Relaxed surfaces of ZnBe2O3 (I-4m2)

Miller indices refer to the conventional cell with roughly a = 2.8 Å, c = 12.6 Å. A slab's termination, or an adsorbate's site, needn't be the most stable one. Unless it was free, the lattice is the bulk crystal's, which may come from another functional.

A (116) slab (16 Be, 24 O and 8 Zn atoms), relaxed in r2SCAN:
48
Lattice="3.9823 0 0 0 8.6603 0 0 0 24.4286" pbc="T T F"
O 1.314 0.174 7.023
Zn 1.821 1.937 7.186
O 0.913 3.526 7.32
O 1.098 6.132 7.3
Be 1.875 7.45 7.39
Be 1.775 4.784 7.542
O 3.076 7.435 8.447
Zn 0.028 0.464 8.487
Be 0.014 6.092 8.521
O 2.979 4.75 8.614
Be 3.957 3.404 8.664
O 2.991 2.079 8.763
O 1.02 6.053 9.9
O 1 3.372 10.039
Be 1.992 4.712 10.006
Be 1.992 2.022 10.132
Zn 2.001 7.727 10.072
O 0.987 0.699 10.221
O 3.001 4.672 11.3
Be 0.007 3.334 11.387
O 2.99 1.998 11.485
Zn 3.974 6.339 11.504
Be 0.008 0.663 11.578
O 2.994 7.993 11.705
O 1.003 3.3 12.723
O 0.999 0.635 12.944
Be 1.999 1.97 12.851
Zn 1.982 4.955 12.924
Be 1.998 7.96 13.042
O 1.01 6.621 13.129
O 2.978 1.934 14.208
Be 0.001 0.611 14.296
Zn 0.01 3.567 14.356
Be 0.001 6.581 14.422
O 2.991 7.921 14.389
O 3.011 5.24 14.528
O 0.999 0.554 15.666
O 0.988 6.544 15.814
Be 1.966 7.889 15.765
Zn 2.019 2.169 15.941
Be 2.006 5.202 15.908
O 1.085 3.859 15.982
Be 3.766 6.509 16.886
Be 3.866 3.844 17.038
O 3.089 5.161 17.129
O 2.904 7.768 17.108
Zn 3.812 0.696 17.242
O 3.305 2.459 17.406

A (100) slab (16 Be, 24 O and 8 Zn atoms), relaxed in r2SCAN:
48
Lattice="2.8159 0 0 0 12.5409 0 0 0 23.7957" pbc="T T F"
O 1.408 4.761 6.87
Zn 0 0.155 7.045
O 1.408 1.34 7.045
O 1.408 9.277 7.087
Be 0 4.138 7.185
Be 0 8.651 7.305
Zn 1.408 6.194 8.164
Be 1.408 10.321 8.338
O 0 11.216 8.267
Be 1.408 2.222 8.394
O 0 3.127 8.435
O 0 7.515 8.423
O 1.408 4.963 9.749
O 1.408 1.319 9.818
Be 0 4.062 9.81
Be 0 8.473 9.825
O 1.408 9.416 9.784
Zn 0 12.534 9.774
Be 1.408 2.23 11.197
O 0 3.153 11.204
Zn 1.408 6.27 11.156
O 0 7.606 11.207
Be 1.408 10.323 11.19
O 0 11.222 11.183
Zn 0 -0.001 12.639
O 1.408 1.336 12.589
Be 0 4.053 12.605
O 1.408 4.952 12.612
Be 0 8.501 12.599
O 1.408 9.424 12.591
Be 1.408 2.202 13.971
O 0 3.145 14.011
Zn 1.408 6.263 14.022
O 0 7.59 13.978
Be 1.408 10.333 13.986
O 0 11.233 14.046
O 1.408 1.244 15.373
Be 0 8.493 15.401
O 1.408 9.398 15.361
Be 0 4.05 15.457
O 1.408 4.945 15.529
Zn 0 12.464 15.632
Be 1.408 2.38 16.49
Be 1.408 10.409 16.611
O 0 3.006 16.708
Zn 1.408 6.426 16.751
O 0 7.611 16.751
O 0 11.031 16.926
